Relaxed point defects in Ba11W4O23 (P1)

Each is one defect in a periodic cell, named by the atoms that it adds and removes. Nearby atoms may have rearranged, and its site needn't be the most stable one. Unless it was free, the lattice is the bulk crystal's, which may come from another functional.

O in place of one Ba atom (Ba21O47W8, charge +1, atomic moments summing to 0.9 μB), loosely relaxed in r2SCAN:
76
Lattice="-5.9515 -3.6089 -9.8201 -0.0058 -7.1803 9.9291 -12.2808 -0.1284 0.208" pbc="T T T"
Ba -17.939 -3.705 -9.429
Ba -8.95 -4.322 -7.264
O -6.892 -2.823 -7.316
O -12.226 -4.684 -7.08
Ba -15.171 -5.078 -7.043
O -4.241 -2.691 -6.724
O -17.778 -5.223 -6.471
W -12.083 -3.394 -5.817
W -5.806 -3.4 -5.802
O -7.404 -4.062 -4.946
O -13.351 -4.009 -4.574
O -10.799 -3.982 -4.561
O -4.719 -3.948 -4.329
Ba -17.429 -6.812 -4.245
Ba -12.468 -6.567 -4.194
Ba -15.119 -2.068 -4.218
Ba -8.94 -5.654 -3.66
O -6.952 -7.019 -2.429
O -4.173 -0.903 -2.311
Ba -5.978 -2.91 -2.226
Ba -11.903 -3.441 -1.994
Ba -14.838 -8.96 -1.867
O -13.525 -6.563 -1.913
O -10.825 -6.035 -1.925
O -9.019 -3.1 -1.941
O -14.494 -2.89 -1.805
O -16.638 -6.944 -1.718
O -11.81 -8.625 -1.639
Ba -9.028 -8.667 -1.37
W -5.946 -6.794 -0.902
W -2.866 -1.307 -0.93
W -12.062 -6.95 -0.711
W -8.929 -1.63 -0.735
Ba -15.155 -5.026 -0.534
O -5.787 -5.049 -0.45
O -4.251 -2.523 -0.215
O -7.512 -7.075 0.138
O -12.394 -5.241 0.123
O -15.06 -10.765 0.345
O -9.579 -10.691 0.291
Ba -12.122 -10.438 0.319
O -5.108 -8.022 0.258
O -10.394 -2.384 0.285
O -10.592 -7.301 0.432
Ba -9.248 -5.003 0.375
O -7.641 -2.351 0.36
O -13.231 -7.869 0.524
O -1.683 -1.811 0.501
Ba -5.525 -3.481 1.686
Ba -15.27 -8.164 2.042
O -3.095 -5.057 2.04
Ba -12.716 -3.677 2.08
Ba -6.604 -7.507 2.588
O -7.585 -4.846 2.621
Ba -11.578 -7.187 2.855
O -10.383 -4.741 2.912
O -10.684 -9.551 3.386
O -9.005 -6.958 3.617
O -13.266 -9.189 3.658
O -3.859 -3.181 3.723
W -8.824 -5.114 3.945
O -3.81 -6.631 3.99
W -3.095 -4.894 3.956
O -1.32 -4.719 4.151
O -8.953 -3.326 4.614
O -6.142 -8.875 4.984
O -7.648 -5.426 5.397
Ba -8.97 -8.837 5.536
O -11.328 -6.367 5.492
O -10.208 -5.559 5.624
O -3.663 -4.691 5.748
Ba -5.518 -6.596 6.114
O -11.151 -8.361 6.902
O -7.635 -7.949 8.028
O -10.433 -7.779 8.027
O -1.648 -7.27 8.311

O in place of one Ba atom (Ba21O47W8, charge +3, atomic moments summing to 0.9 μB), loosely relaxed in r2SCAN:
76
Lattice="-5.9515 -3.6089 -9.8201 -0.0058 -7.1803 9.9291 -12.2808 -0.1284 0.208" pbc="T T T"
Ba -17.93 -3.692 -9.352
Ba -8.931 -4.338 -7.334
O -6.905 -2.807 -7.338
O -12.081 -4.621 -7.163
Ba -15.136 -5.037 -6.926
O -4.267 -2.646 -6.761
O -17.767 -5.195 -6.52
W -12.066 -3.383 -5.834
W -5.813 -3.385 -5.838
O -14.972 -6.986 -5.093
O -7.398 -4.081 -4.985
O -13.475 -4.145 -4.83
O -10.933 -3.878 -4.419
O -4.709 -3.939 -4.385
Ba -8.884 -1.732 -4.402
Ba -17.461 -6.736 -4.25
Ba -15.12 -2.067 -4.258
Ba -12.501 -6.555 -4.129
Ba -8.967 -5.633 -3.677
O -6.936 -6.964 -2.446
Ba -5.882 -2.915 -2.249
O -13.487 -6.469 -1.854
O -10.795 -5.998 -1.888
Ba -11.938 -3.487 -1.878
O -8.989 -3.102 -1.936
O -14.539 -2.916 -1.869
Ba -14.809 -8.868 -1.766
O -16.621 -6.883 -1.765
O -11.823 -8.581 -1.703
Ba -8.96 -8.67 -1.457
W -2.813 -1.293 -0.98
W -5.916 -6.76 -0.922
W -12.013 -6.956 -0.697
W -8.822 -1.697 -0.663
Ba -15.144 -4.997 -0.501
O -5.753 -5.024 -0.435
O -4.253 -2.424 -0.197
O -7.478 -7.053 0.115
O -10.443 -2.326 0.115
O -9.433 -10.638 0.235
Ba -11.971 -10.448 0.247
O -5.06 -8.003 0.207
O -12.281 -5.266 0.223
O -15.085 -10.812 0.295
O -10.536 -7.384 0.402
Ba -9.248 -5.056 0.353
O -1.626 -1.868 0.416
O -13.196 -7.906 0.501
O -7.628 -2.42 0.455
Ba -5.417 -3.481 1.713
O -3.04 -5.089 2.049
Ba -15.23 -8.127 2.052
Ba -12.762 -3.699 2.135
Ba -6.57 -7.519 2.546
O -7.496 -4.802 2.732
Ba -11.534 -7.214 2.796
O -10.383 -4.757 2.998
O -10.615 -9.559 3.44
O -13.202 -9.129 3.707
O -9.03 -6.93 3.687
O -3.635 -3.147 3.671
O -3.853 -6.625 3.978
W -8.789 -5.094 3.955
W -3.048 -4.927 3.968
O -1.27 -4.894 4.203
O -6.185 -8.876 4.973
O -7.871 -5.498 5.547
O -11.702 -6.738 5.715
O -3.716 -4.656 5.71
O -10.739 -5.941 5.966
Ba -5.561 -6.57 6.071
O -11.529 -8.015 6.882
O -4.166 -8.012 7.602
O -10.547 -7.628 7.644
O -7.692 -7.968 8.025
O -1.557 -7.319 8.239

O in place of one Ba atom (Ba21O47W8, charge -1, atomic moments summing to 0.8 μB), loosely relaxed in r2SCAN:
76
Lattice="-5.9515 -3.6089 -9.8201 -0.0058 -7.1803 9.9291 -12.2808 -0.1284 0.208" pbc="T T T"
Ba -17.748 -3.671 -9.179
O -6.932 -2.775 -7.281
Ba -9.002 -4.311 -7.206
Ba -14.916 -4.954 -7.021
O -12 -4.798 -6.915
O -5.51 -5.039 -6.693
O -4.294 -2.633 -6.725
W -5.819 -3.355 -5.786
W -12.041 -3.237 -5.713
O -14.898 -6.871 -5.234
O -7.408 -4.058 -4.939
O -13.408 -4.122 -4.706
O -10.671 -3.99 -4.581
Ba -17.377 -6.809 -4.263
Ba -12.427 -6.482 -4.299
O -4.723 -3.901 -4.319
Ba -14.989 -2.095 -4.297
Ba -8.912 -5.633 -3.617
O -6.929 -6.967 -2.428
O -3.921 -0.916 -2.382
Ba -6.091 -2.919 -2.238
Ba -11.768 -3.15 -2.101
Ba -14.844 -9.021 -2.041
O -13.511 -6.616 -1.999
O -10.786 -6.093 -1.956
O -10.19 -0.884 -2.001
O -8.78 -3.199 -1.846
O -14.417 -2.936 -1.785
O -16.622 -7.009 -1.702
O -11.842 -8.63 -1.459
Ba -9.129 -8.511 -1.283
W -5.941 -6.789 -0.888
W -2.957 -1.502 -0.879
W -8.902 -1.531 -0.795
W -12.081 -6.844 -0.718
Ba -15.081 -5.164 -0.56
O -5.688 -5.048 -0.45
O -4.202 -2.604 -0.171
O -12.373 -5.022 -0.105
O -9.385 -10.701 0.129
O -7.525 -6.979 0.13
O -5.166 -8.013 0.302
O -10.284 -2.317 0.322
O -14.964 -10.674 0.361
O -7.507 -2.203 0.364
O -1.558 -1.727 0.395
O -10.692 -7.186 0.526
Ba -9.247 -4.884 0.469
O -13.354 -7.508 0.558
Ba -12.214 -10.302 0.661
Ba -5.651 -3.494 1.797
Ba -15.302 -8.116 2.021
Ba -12.663 -3.675 2.028
O -3.034 -5.091 2.062
Ba -6.675 -7.402 2.662
O -7.665 -4.84 2.652
O -10.424 -4.72 2.859
O -13.425 -9.611 3.08
O -10.704 -9.615 3.084
Ba -11.599 -7.159 3.099
O -9.006 -6.991 3.602
O -3.73 -3.213 3.733
O -3.796 -6.646 4.035
W -3.02 -4.937 3.979
W -8.97 -5.113 4.101
O -1.225 -4.848 4.143
O -6.205 -8.843 5.031
O -12.118 -8.887 5.307
O -7.511 -5.396 5.325
O -10.205 -5.536 5.459
Ba -9.109 -8.784 5.555
O -3.568 -4.722 5.779
Ba -5.508 -6.598 6.258
O -7.511 -7.891 8.004
O -1.134 -7.62 8.009
O -0.858 -6.31 8.051

O in place of one W atom (Ba22O47W7, charge +2), loosely relaxed in r2SCAN:
76
Lattice="-5.9515 -3.6089 -9.8201 -0.0058 -7.1803 9.9291 -12.2808 -0.1284 0.208" pbc="T T T"
Ba -17.929 -3.696 -9.22
O -6.845 -2.826 -7.262
Ba -8.99 -4.253 -7.157
Ba -15.009 -4.951 -7.022
O -11.826 -4.606 -6.961
O -4.216 -2.653 -6.588
O -17.697 -5.154 -6.356
W -5.813 -3.286 -5.742
W -12.138 -3.284 -5.641
O -7.355 -4.043 -4.84
O -13.424 -4.217 -4.73
O -10.679 -3.965 -4.591
Ba -12.243 -6.582 -4.272
O -4.741 -3.816 -4.189
Ba -15.091 -2.133 -4.186
Ba -17.333 -6.541 -4.118
Ba -9.06 -1.776 -4.131
Ba -8.8 -5.654 -3.508
O -6.818 -7.392 -2.426
Ba -6.036 -2.748 -2.116
O -13.504 -6.391 -2.025
O -10.827 -5.943 -1.925
Ba -11.812 -3.318 -1.941
Ba -14.681 -8.862 -1.789
O -8.93 -3.113 -1.753
O -14.38 -2.801 -1.768
O -11.917 -8.503 -1.698
O -16.62 -7.103 -1.517
Ba -9.213 -8.633 -1.303
W -2.887 -1.275 -0.893
W -6.02 -6.832 -0.83
W -12.103 -6.786 -0.735
W -9.021 -1.452 -0.704
O -5.8 -5.049 -0.554
Ba -15.13 -4.997 -0.544
O -4.189 -2.513 -0.265
O -7.739 -6.847 -0.041
O -12.413 -5.081 0.117
O -9.583 -10.666 0.279
O -15.104 -10.621 0.441
O -13.405 -7.653 0.426
O -10.399 -2.299 0.412
O -7.652 -2.114 0.435
O -5.444 -7.964 0.506
O -10.722 -7.201 0.483
Ba -9.166 -4.753 0.543
Ba -12.203 -10.332 0.598
O -1.69 -1.739 0.553
Ba -5.386 -3.476 1.815
Ba -15.429 -8.113 2.072
O -2.958 -5.205 2.189
Ba -12.721 -3.531 2.156
Ba -7.326 -7.475 2.562
O -7.389 -4.801 2.633
Ba -11.879 -7.166 2.841
O -10.679 -9.441 2.952
O -13.373 -9.585 3.119
O -9.669 -8.412 3.307
O -10.374 -4.631 3.313
O -3.264 -3.136 3.695
O -6.469 -5.173 3.753
W -2.816 -4.947 4.055
O -3.235 -6.75 4.312
O -9.375 -4.911 4.339
O -1.021 -4.872 4.336
O -8.932 -3.659 4.887
O -6.284 -8.768 4.988
O -12.077 -8.853 5.331
O -10.05 -5.652 5.437
O -3.675 -4.607 5.718
Ba -5.512 -6.531 5.972
Ba -12.324 -6.605 6.682
O -4.08 -7.969 7.568
O -10.446 -7.947 8.036
O -7.723 -7.813 8.03
O -1.556 -7.173 8.354

O in place of one W atom (Ba22O47W7, charge -2), loosely relaxed in r2SCAN:
76
Lattice="-5.9515 -3.6089 -9.8201 -0.0058 -7.1803 9.9291 -12.2808 -0.1284 0.208" pbc="T T T"
Ba -17.8 -3.791 -9.11
O -6.953 -2.743 -7.238
Ba -8.904 -4.454 -7.131
Ba -14.84 -4.911 -7.049
O -11.823 -4.966 -6.821
O -10.514 -2.553 -6.648
O -17.685 -5.038 -6.51
W -5.745 -3.253 -5.806
W -11.925 -3.412 -5.665
O -14.933 -6.823 -5.246
O -7.239 -4.088 -4.846
O -13.333 -4.2 -4.637
O -10.581 -4.226 -4.501
O -11.942 -1.88 -4.46
Ba -14.833 -2.052 -4.35
Ba -9.023 -1.725 -4.355
Ba -12.352 -6.597 -4.325
Ba -17.289 -6.531 -4.327
O -4.596 -3.751 -4.329
Ba -8.707 -5.543 -3.3
O -6.83 -7.504 -2.465
Ba -5.971 -2.726 -2.239
O -13.445 -6.647 -1.977
Ba -11.679 -3.355 -2.041
Ba -14.798 -8.962 -1.908
O -10.774 -6.048 -1.857
O -8.779 -3.152 -1.893
O -14.184 -2.653 -1.857
O -16.603 -7.012 -1.778
O -11.771 -8.661 -1.459
Ba -9.109 -8.638 -1.124
W -5.918 -6.861 -0.978
Ba -15.142 -4.938 -0.943
W -2.733 -1.26 -0.873
O -5.807 -5.035 -0.85
W -8.92 -1.498 -0.81
W -12.085 -6.887 -0.66
O -4.129 -2.475 -0.391
O -7.547 -6.809 0.021
O -12.427 -5.133 0.056
O -14.997 -10.692 0.347
O -5.2 -7.986 0.293
O -10.27 -2.331 0.258
O -7.509 -2.143 0.319
O -9.529 -10.728 0.369
O -10.612 -7.221 0.526
Ba -12.178 -10.402 0.643
O -13.253 -7.738 0.586
Ba -9.39 -4.842 0.587
O -1.628 -1.879 0.578
O -3.217 -5.101 1.292
Ba -5.424 -3.679 1.597
Ba -15.191 -7.654 2.248
Ba -13.321 -4.17 2.287
Ba -6.79 -7.357 2.585
O -7.786 -4.811 2.726
Ba -11.568 -7.394 2.963
O -10.592 -4.788 3.01
O -13.246 -9.795 3.109
O -4.28 -9.601 3.229
O -9.045 -6.977 3.73
O -4.913 -5.026 3.976
O -3.24 -3.315 3.963
W -9.063 -5.097 4.161
O -13.781 -6.774 4.288
O -3.592 -4.631 4.484
O -6.226 -8.752 4.998
O -7.702 -5.386 5.478
O -10.367 -5.407 5.594
O -3.788 -4.457 5.929
Ba -5.584 -6.557 6.25
Ba -12.478 -6.652 6.503
O -3.82 -7.883 7.525
O -10.294 -8.003 7.911
O -7.572 -7.829 7.943
O -1.416 -7.077 8.591

O in place of one W atom (Ba22O47W7, charge -4), loosely relaxed in r2SCAN:
76
Lattice="-5.9515 -3.6089 -9.8201 -0.0058 -7.1803 9.9291 -12.2808 -0.1284 0.208" pbc="T T T"
Ba -17.924 -3.838 -9.069
O -6.957 -2.707 -7.174
Ba -9.084 -4.173 -7.133
Ba -14.93 -4.865 -6.999
O -12.041 -4.646 -6.858
O -4.342 -2.496 -6.623
O -17.715 -5.065 -6.489
W -5.836 -3.348 -5.715
W -12.088 -3.155 -5.637
O -14.831 -6.826 -5.245
O -7.354 -4.174 -4.863
O -13.431 -4.088 -4.617
Ba -17.347 -6.816 -4.54
O -10.695 -3.938 -4.523
Ba -12.374 -6.426 -4.408
O -4.699 -3.858 -4.25
Ba -15.069 -2.074 -4.215
Ba -8.868 -6.02 -3.898
O -7 -7.43 -2.383
O -4.027 -0.979 -2.297
O -10.821 -6.008 -2.058
Ba -6.08 -2.8 -2.148
Ba -14.723 -8.913 -2.019
O -13.468 -6.612 -2.047
Ba -11.686 -3.303 -2.033
O -8.823 -3.022 -1.883
O -16.71 -7.101 -1.846
O -14.224 -2.72 -1.743
O -11.758 -8.585 -1.407
Ba -9.141 -8.623 -1.035
Ba -15.259 -5.024 -0.983
W -5.976 -6.902 -0.949
O -5.916 -5.088 -0.773
W -8.973 -1.421 -0.789
W -2.83 -1.327 -0.819
W -12.071 -6.745 -0.721
O -4.121 -2.64 -0.276
O -12.566 -5.047 -0.066
O -5.195 -8.186 0.155
O -7.477 -6.988 0.211
O -9.725 -10.74 0.314
O -10.305 -2.281 0.261
O -15.048 -10.599 0.4
O -10.555 -6.911 0.433
O -7.581 -2.098 0.371
Ba -9.007 -4.75 0.483
O -13.158 -7.63 0.605
Ba -12.298 -10.291 0.689
O -1.746 -1.757 0.687
O -3.564 -5.458 1.239
Ba -5.331 -3.585 1.787
Ba -15.308 -8.012 1.959
Ba -1.646 -4.032 2.211
Ba -6.426 -7.367 2.713
O -7.444 -4.829 2.737
O -10.167 -4.691 2.834
Ba -11.499 -6.987 2.896
O -13.452 -9.524 3.189
O -10.728 -9.419 3.314
O -8.805 -6.976 3.637
O -3.591 -2.893 3.597
W -8.819 -5.112 4.089
O -3.892 -6.929 4.222
O -12.818 -5.237 4.361
O -3.694 -5.511 4.652
O -6.305 -8.861 5.154
O -7.417 -5.253 5.412
O -12.238 -8.835 5.529
O -10.069 -5.585 5.496
Ba -9.072 -8.803 5.575
O -3.098 -5.48 6.003
Ba -5.531 -6.604 6.345
Ba -12.514 -6.446 6.543
O -10.321 -7.892 7.939
O -7.581 -7.751 8.021
O -1.561 -7.132 8.562

O in place of one W atom (Ba22O47W7, charge -6), loosely relaxed in r2SCAN:
76
Lattice="-5.9515 -3.6089 -9.8201 -0.0058 -7.1803 9.9291 -12.2808 -0.1284 0.208" pbc="T T T"
Ba -17.908 -3.811 -9.001
Ba -9.101 -4.175 -7.057
O -6.972 -2.751 -7.078
Ba -14.979 -4.921 -7.005
O -12.121 -4.783 -6.664
O -4.338 -2.607 -6.611
O -17.672 -5.125 -6.472
W -5.837 -3.408 -5.659
W -12.121 -3.142 -5.676
O -14.871 -6.807 -5.113
O -7.192 -4.423 -4.815
O -10.571 -3.632 -4.652
Ba -17.373 -6.717 -4.378
Ba -12.381 -6.475 -4.438
O -13.255 -3.981 -4.35
Ba -8.703 -6.963 -4.3
Ba -15.101 -1.989 -4.284
O -4.608 -3.836 -4.192
O -6.87 -7.352 -2.291
O -4.033 -1.038 -2.271
O -13.43 -6.692 -2.058
O -10.776 -6.156 -2.138
Ba -11.619 -3.347 -2.143
Ba -6.059 -2.764 -2.125
Ba -14.706 -8.942 -2.023
O -8.853 -3.007 -1.797
O -14.108 -2.57 -1.778
O -16.583 -7.125 -1.705
O -11.694 -8.629 -1.343
Ba -15.147 -4.95 -1.157
Ba -9.032 -8.568 -0.862
W -5.877 -6.827 -0.868
W -11.995 -6.788 -0.757
O -5.713 -5.011 -0.799
W -8.987 -1.396 -0.758
W -2.809 -1.297 -0.799
O -4.016 -2.67 -0.252
O -12.46 -5.013 -0.234
O -9.737 -10.764 0.346
O -5.254 -8.155 0.29
O -7.382 -6.727 0.288
O -15.058 -10.53 0.363
O -10.287 -2.23 0.374
O -7.576 -2.022 0.389
O -10.544 -6.824 0.488
Ba -9.083 -4.681 0.55
O -13.064 -7.614 0.634
Ba -12.274 -10.296 0.707
O -1.712 -1.712 0.713
O -3.197 -5.454 1.021
Ba -5.14 -3.91 1.779
Ba -15.304 -8.004 1.885
Ba -13.56 -4.064 2.166
Ba -6.531 -7.344 2.809
O -7.613 -4.718 2.788
O -10.325 -4.621 2.925
O -10.977 -9.475 2.968
Ba -11.594 -6.956 2.981
O -13.654 -9.722 3.225
O -3.371 -2.96 3.194
O -8.986 -6.936 3.621
O -4.142 -6.988 3.912
O -4.804 -5.637 3.851
W -8.924 -5.068 4.142
O -13.056 -4.88 4.557
O -6.349 -8.947 5.233
O -12.252 -8.617 5.237
O -7.524 -5.363 5.429
O -10.194 -5.559 5.547
Ba -9.079 -8.629 5.661
Ba -5.316 -6.492 6.281
O -2.979 -5.59 6.531
Ba -12.744 -6.428 6.618
O -10.396 -7.934 7.984
O -7.645 -7.764 7.991
O -1.532 -7.063 8.724

O in place of one W atom (Ba22O47W7, charge +3, atomic moments summing to 0.8 μB), loosely relaxed in r2SCAN:
76
Lattice="-5.9515 -3.6089 -9.8201 -0.0058 -7.1803 9.9291 -12.2808 -0.1284 0.208" pbc="T T T"
Ba -17.903 -3.717 -9.255
O -6.831 -2.917 -7.302
Ba -9.011 -4.244 -7.141
Ba -14.993 -4.899 -7.041
O -11.902 -4.629 -6.929
O -4.225 -2.654 -6.592
O -17.651 -5.181 -6.305
W -5.809 -3.302 -5.74
W -12.171 -3.28 -5.616
O -7.368 -4.023 -4.851
O -13.445 -4.199 -4.677
O -10.697 -3.975 -4.589
Ba -12.177 -6.511 -4.182
O -4.754 -3.791 -4.176
Ba -15.104 -2.097 -4.188
Ba -17.207 -6.524 -4.091
Ba -9.056 -1.772 -4.12
Ba -8.759 -5.647 -3.517
O -6.769 -7.347 -2.446
Ba -6.034 -2.767 -2.092
O -13.462 -6.303 -1.983
O -10.774 -5.925 -1.865
Ba -11.843 -3.283 -1.94
O -8.916 -3.101 -1.759
O -14.406 -2.787 -1.769
Ba -14.674 -8.865 -1.747
O -11.942 -8.465 -1.71
O -16.58 -7.079 -1.477
Ba -9.209 -8.615 -1.354
W -2.865 -1.245 -0.89
W -5.999 -6.813 -0.827
W -12.1 -6.782 -0.697
W -8.987 -1.446 -0.705
Ba -15.117 -4.969 -0.488
O -5.744 -5.043 -0.492
O -4.193 -2.467 -0.247
O -7.737 -6.794 -0.075
O -12.312 -5.079 0.209
O -9.535 -10.621 0.282
O -15.069 -10.6 0.426
O -13.415 -7.61 0.446
Ba -9.348 -4.797 0.401
O -10.355 -2.273 0.417
O -7.604 -2.093 0.421
O -5.485 -7.998 0.486
O -10.715 -7.286 0.491
O -1.682 -1.746 0.54
Ba -12.174 -10.317 0.602
Ba -5.378 -3.353 1.767
Ba -15.467 -8.105 2.077
O -3.055 -5.201 2.192
Ba -12.751 -3.507 2.228
Ba -7.425 -7.675 2.449
O -7.373 -4.909 2.625
O -10.762 -9.483 2.928
Ba -11.881 -7.171 2.855
O -13.412 -9.578 3.154
O -9.69 -8.538 3.29
O -10.323 -4.669 3.307
O -6.512 -5.246 3.605
O -3.262 -3.123 3.675
W -2.881 -4.952 4.05
O -3.356 -6.735 4.31
O -9.324 -4.971 4.32
O -1.085 -4.922 4.341
O -8.809 -3.72 4.84
O -6.313 -8.758 4.911
O -12.07 -8.845 5.341
O -9.981 -5.677 5.432
O -3.796 -4.573 5.68
Ba -5.557 -6.589 6.049
Ba -12.292 -6.587 6.679
O -4.094 -7.944 7.585
O -10.421 -7.935 8.037
O -7.696 -7.804 8.008
O -1.544 -7.172 8.327

O in place of one W atom (Ba22O47W7, charge -1, atomic moments summing to 0.8 μB), loosely relaxed in r2SCAN:
76
Lattice="-5.9515 -3.6089 -9.8201 -0.0058 -7.1803 9.9291 -12.2808 -0.1284 0.208" pbc="T T T"
Ba -17.816 -3.796 -9.1
O -6.966 -2.736 -7.239
Ba -14.859 -4.929 -7.057
Ba -8.93 -4.433 -7.134
O -11.845 -4.932 -6.831
O -5.46 -4.946 -6.706
O -4.279 -2.48 -6.712
W -5.778 -3.269 -5.809
W -11.951 -3.378 -5.688
O -14.93 -6.824 -5.237
O -7.275 -4.071 -4.852
O -13.334 -4.178 -4.647
O -10.598 -4.142 -4.51
Ba -12.36 -6.582 -4.329
Ba -17.265 -6.519 -4.274
O -4.629 -3.766 -4.325
Ba -14.904 -2.128 -4.308
Ba -8.713 -5.533 -3.32
O -6.808 -7.491 -2.459
Ba -5.976 -2.739 -2.216
O -13.44 -6.614 -1.984
Ba -11.699 -3.346 -2.043
Ba -14.752 -8.954 -1.931
O -10.774 -6.018 -1.887
O -8.791 -3.135 -1.893
O -14.221 -2.701 -1.836
O -16.579 -7.018 -1.727
O -11.737 -8.635 -1.508
Ba -9.087 -8.642 -1.127
W -5.913 -6.863 -0.955
W -2.752 -1.276 -0.871
Ba -15.116 -4.967 -0.821
O -5.784 -5.042 -0.789
W -8.925 -1.492 -0.807
W -12.058 -6.88 -0.698
O -4.129 -2.494 -0.343
O -7.542 -6.822 0.032
O -12.407 -5.141 0.067
O -15.008 -10.674 0.345
O -5.21 -8.011 0.308
O -10.284 -2.321 0.258
O -7.527 -2.144 0.332
O -9.529 -10.73 0.358
O -13.22 -7.772 0.534
O -10.588 -7.21 0.499
Ba -12.174 -10.407 0.621
Ba -9.359 -4.829 0.565
O -1.622 -1.87 0.578
O -3.131 -5.179 1.436
Ba -5.427 -3.674 1.641
Ba -15.205 -7.848 2.083
Ba -13.184 -4.035 2.251
Ba -6.787 -7.347 2.601
O -7.784 -4.794 2.723
Ba -11.545 -7.363 2.884
O -10.593 -4.773 2.995
O -13.28 -9.753 3.092
O -10.552 -9.698 3.249
O -9.062 -6.965 3.703
O -4.896 -5.01 3.986
O -3.217 -3.315 3.961
W -9.06 -5.089 4.153
O -13.888 -6.829 4.306
O -3.574 -4.626 4.481
O -6.216 -8.759 4.995
O -12.018 -8.98 5.42
O -7.695 -5.398 5.454
Ba -9.028 -8.888 5.564
O -10.364 -5.409 5.587
O -3.757 -4.459 5.922
Ba -5.571 -6.56 6.232
Ba -12.375 -6.682 6.621
O -3.849 -7.921 7.539
O -10.307 -7.985 7.911
O -7.573 -7.827 7.956
O -1.42 -7.11 8.571

O in place of one W atom (Ba22O47W7, charge -3, atomic moments summing to 0.9 μB), loosely relaxed in r2SCAN:
76
Lattice="-5.9515 -3.6089 -9.8201 -0.0058 -7.1803 9.9291 -12.2808 -0.1284 0.208" pbc="T T T"
Ba -17.807 -3.707 -9.105
O -6.979 -2.799 -7.198
Ba -8.88 -4.512 -7.097
Ba -14.922 -5.02 -7.049
O -10.641 -2.65 -6.853
O -13.31 -2.849 -6.746
O -4.265 -2.503 -6.682
O -11.781 -5.173 -6.609
O -17.716 -5.071 -6.503
W -5.755 -3.257 -5.779
W -11.878 -3.491 -5.661
O -14.995 -6.836 -5.151
O -7.231 -4.078 -4.793
O -10.389 -4.128 -4.553
O -11.855 -1.852 -4.579
O -13.139 -4.205 -4.394
Ba -14.835 -2.18 -4.363
Ba -12.381 -6.666 -4.272
Ba -17.434 -6.556 -4.306
O -4.603 -3.79 -4.297
Ba -9.001 -1.716 -4.305
Ba -8.624 -5.477 -3.168
O -6.782 -7.53 -2.487
Ba -5.949 -2.641 -2.218
Ba -11.68 -3.383 -2.1
O -13.51 -6.616 -1.956
O -10.395 -0.888 -1.956
Ba -14.766 -8.963 -1.919
O -10.799 -6.136 -1.931
O -8.838 -3.18 -1.772
O -14.161 -2.562 -1.843
O -16.584 -6.992 -1.74
O -11.841 -8.653 -1.551
Ba -9.176 -8.579 -1.261
W -5.92 -6.83 -0.995
Ba -15.146 -4.855 -0.938
W -2.777 -1.154 -0.897
O -5.739 -5 -0.831
W -8.957 -1.491 -0.754
W -12.131 -6.924 -0.676
O -4.124 -2.39 -0.373
O -7.634 -6.676 -0.148
O -12.339 -5.118 -0.028
O -15.044 -10.652 0.323
O -9.576 -10.636 0.329
O -5.306 -7.966 0.299
O -10.304 -2.304 0.386
O -7.543 -2.077 0.386
O -10.662 -7.271 0.525
O -1.611 -1.701 0.535
Ba -12.189 -10.379 0.643
O -13.301 -7.714 0.589
Ba -9.49 -4.846 0.584
O -2.973 -4.792 1.329
Ba -5.393 -3.917 1.754
Ba -3.194 -7.224 2.133
Ba -13.013 -3.835 2.104
Ba -7.106 -7.414 2.439
O -8.009 -4.782 2.724
Ba -11.693 -7.413 2.978
O -10.723 -4.798 3.096
O -5.205 -6.046 3.257
O -9.25 -6.984 3.817
W -9.148 -5.098 4.223
O -2.064 -3.295 4.333
O -13.961 -6.986 4.499
O -2.959 -4.377 4.482
O -6.226 -8.788 5.035
O -7.722 -5.443 5.453
O -10.408 -5.38 5.703
O -3.703 -4.211 5.688
Ba -5.368 -6.476 5.776
Ba -12.428 -6.725 6.612
O -3.842 -7.827 7.47
O -7.686 -7.876 7.937
O -1.462 -6.939 8.594

O in place of one W atom (Ba22O47W7, charge -5, atomic moments summing to 0.9 μB), loosely relaxed in r2SCAN:
76
Lattice="-5.9515 -3.6089 -9.8201 -0.0058 -7.1803 9.9291 -12.2808 -0.1284 0.208" pbc="T T T"
O -9.725 -3.622 -9.576
Ba -17.911 -3.849 -9.019
Ba -9.113 -4.261 -7.064
O -7.02 -2.749 -7.103
Ba -14.952 -4.9 -7.012
O -12.141 -4.74 -6.737
O -4.366 -2.498 -6.629
O -17.666 -5.063 -6.474
W -5.847 -3.365 -5.684
W -12.095 -3.149 -5.663
O -14.832 -6.817 -5.138
O -7.236 -4.316 -4.812
O -10.597 -3.776 -4.637
Ba -12.336 -6.466 -4.466
Ba -17.341 -6.723 -4.419
O -13.284 -4.006 -4.398
Ba -15.078 -2.055 -4.258
Ba -8.713 -6.774 -4.154
O -4.615 -3.818 -4.234
O -6.85 -7.381 -2.289
O -4.001 -1.048 -2.286
Ba -6.073 -2.767 -2.167
Ba -14.677 -8.952 -2.056
O -13.377 -6.682 -2.068
O -10.729 -6.118 -2.063
Ba -11.618 -3.351 -2.118
O -8.852 -2.992 -1.834
O -14.101 -2.612 -1.77
O -16.55 -7.165 -1.693
O -11.683 -8.622 -1.304
Ba -15.159 -4.983 -1.172
W -5.852 -6.831 -0.884
O -5.697 -5.012 -0.901
Ba -9.003 -8.569 -0.785
W -8.964 -1.398 -0.768
W -2.801 -1.326 -0.797
W -11.987 -6.777 -0.73
O -4.024 -2.693 -0.276
O -12.471 -5.016 -0.175
O -5.296 -8.204 0.267
O -7.35 -6.668 0.281
O -15.029 -10.544 0.39
O -10.26 -2.231 0.369
O -7.553 -2.06 0.375
O -10.549 -6.856 0.536
Ba -9.131 -4.688 0.526
O -13.092 -7.587 0.649
Ba -12.266 -10.298 0.725
O -1.722 -1.774 0.729
O -3.403 -5.517 1.022
Ba -5.31 -3.824 1.657
Ba -15.325 -8.076 1.811
Ba -1.489 -4.055 1.98
Ba -6.575 -7.383 2.746
O -7.598 -4.747 2.753
O -10.303 -4.637 2.928
O -10.892 -9.491 3.036
Ba -11.57 -6.972 2.991
O -13.604 -9.637 3.255
O -3.603 -3.058 3.338
O -8.958 -6.953 3.626
O -4.087 -6.774 3.904
O -4.707 -5.555 3.873
W -8.9 -5.077 4.127
O -13.069 -4.859 4.549
O -6.303 -8.873 5.187
O -12.17 -8.676 5.325
O -7.462 -5.373 5.386
O -10.16 -5.558 5.536
Ba -9.087 -8.708 5.639
Ba -5.313 -6.478 6.38
Ba -12.749 -6.404 6.615
O -3.023 -5.459 6.555
O -10.357 -7.908 7.988
O -7.61 -7.752 8.006
O -1.531 -7.1 8.713
